Relaxed surfaces of La3Au4Ge4 (Immm)

Miller indices refer to the conventional cell with roughly a = 4.4 Å, b = 4.4 Å, c = 25.8 Å. A slab's termination, or an adsorbate's site, needn't be the most stable one. Unless it was free, the lattice is the bulk crystal's, which may come from another functional.

A (114) slab with OH added as an adsorbate (Au12Ge12HLa9O), relaxed in RPBE with the first 18 atoms held:
35
Lattice="6.3062 0 0 3.0309 14.5417 0 0 0 22.8483" pbc="T T F"
Ge 4.975 5.237 6.306
Ge 2.971 9.202 6.976
Au 6.551 3.331 7.189
Au 3.261 3.518 7.212
La 1.674 6.318 7.158
Au 7.838 13.32 7.405
La 6.447 10.384 7.544
Au 4.765 7.449 7.598
Ge 3.457 11.592 7.59
Ge 4.86 1.356 7.741
La 1.793 0.387 7.826
Ge 1.704 3.732 9.401
Ge 6.358 7.882 9.63
La 4.902 4.81 9.838
Au 4.751 12.045 9.852
Au 6.321 1.723 10.169
Au 3.505 1.884 10.18
La 3.275 9.074 10.174
Au 1.732 6.098 10.495
La 7.961 13.356 10.519
Ge 6.445 10.247 10.727
Ge 4.853 14.424 10.942
La 1.765 3.223 12.522
Ge 4.987 2.208 12.611
Au 8.253 10.878 12.558
Ge 3.029 6.454 12.71
Au 5.083 4.825 12.949
La 6.34 7.943 13.042
Au 0.376 0.102 13.167
Au 3.323 0.167 13.152
Ge 3.338 8.827 13.318
La 5.007 11.59 13.438
Ge 8.05 12.956 14.092
O 6.127 9.781 14.617
H 6.988 10.065 14.978

A (114) slab with OH added as an adsorbate (Au12Ge12HLa9O), relaxed in RPBE with the first 18 atoms held:
35
Lattice="6.3062 0 0 3.0309 14.5417 0 0 0 22.8483" pbc="T T F"
Ge 4.975 5.237 6.306
Ge 2.971 9.202 6.976
Au 6.551 3.331 7.189
Au 3.261 3.518 7.212
La 1.674 6.318 7.158
Au 7.838 13.32 7.405
La 6.447 10.384 7.544
Au 4.765 7.449 7.598
Ge 3.457 11.592 7.59
Ge 4.86 1.356 7.741
La 1.793 0.387 7.826
Ge 1.704 3.732 9.401
Ge 6.358 7.882 9.63
La 4.902 4.81 9.838
Au 4.751 12.045 9.852
Au 6.321 1.723 10.169
Au 3.505 1.884 10.18
La 3.275 9.074 10.174
La 7.939 13.345 10.513
Au 1.69 6.058 10.56
Ge 6.427 10.213 10.76
Ge 4.832 14.406 10.94
Ge 3.395 6.687 12.383
La 1.695 3.068 12.525
Ge 4.935 2.142 12.65
Au 8.09 10.656 12.719
Au 4.899 4.684 12.932
Au 0.268 0.018 13.169
Au 3.246 0.178 13.179
La 6.532 7.639 13.244
La 4.878 11.801 13.218
Ge 3.602 8.94 13.39
Ge 7.887 12.85 14.051
O 6.805 6.994 15.242
H 7.015 6.817 16.169

A (114) slab with CO added as an adsorbate (Au12CGe12La9O), relaxed in RPBE with the first 18 atoms held:
35
Lattice="6.3062 0 0 3.0309 14.5417 0 0 0 22.8483" pbc="T T F"
Ge 4.975 5.237 6.306
Ge 2.971 9.202 6.976
Au 6.551 3.331 7.189
Au 3.261 3.518 7.212
La 1.674 6.318 7.158
Au 7.838 13.32 7.405
La 6.447 10.384 7.544
Au 4.765 7.449 7.598
Ge 3.457 11.592 7.59
Ge 4.86 1.356 7.741
La 1.793 0.387 7.826
Ge 1.704 3.732 9.401
Ge 6.358 7.882 9.63
La 4.902 4.81 9.838
Au 4.751 12.045 9.852
Au 6.321 1.723 10.169
Au 3.505 1.884 10.18
La 3.275 9.074 10.174
Au 1.807 6.113 10.436
La 7.951 13.338 10.487
Ge 6.486 10.263 10.715
Ge 4.848 14.422 10.937
Ge 4.926 2.276 12.506
La 1.736 3.24 12.64
Ge 3.189 6.584 12.594
Au 8.106 10.662 12.723
Au 5.066 4.833 12.913
La 6.48 7.687 12.91
Au 0.236 0.069 13.088
Au 3.305 0.247 13.125
La 4.878 11.831 13.187
Ge 3.606 8.937 13.377
Ge 7.886 12.878 14.005
C 7.183 5.585 14.197
O 1.308 4.651 14.831
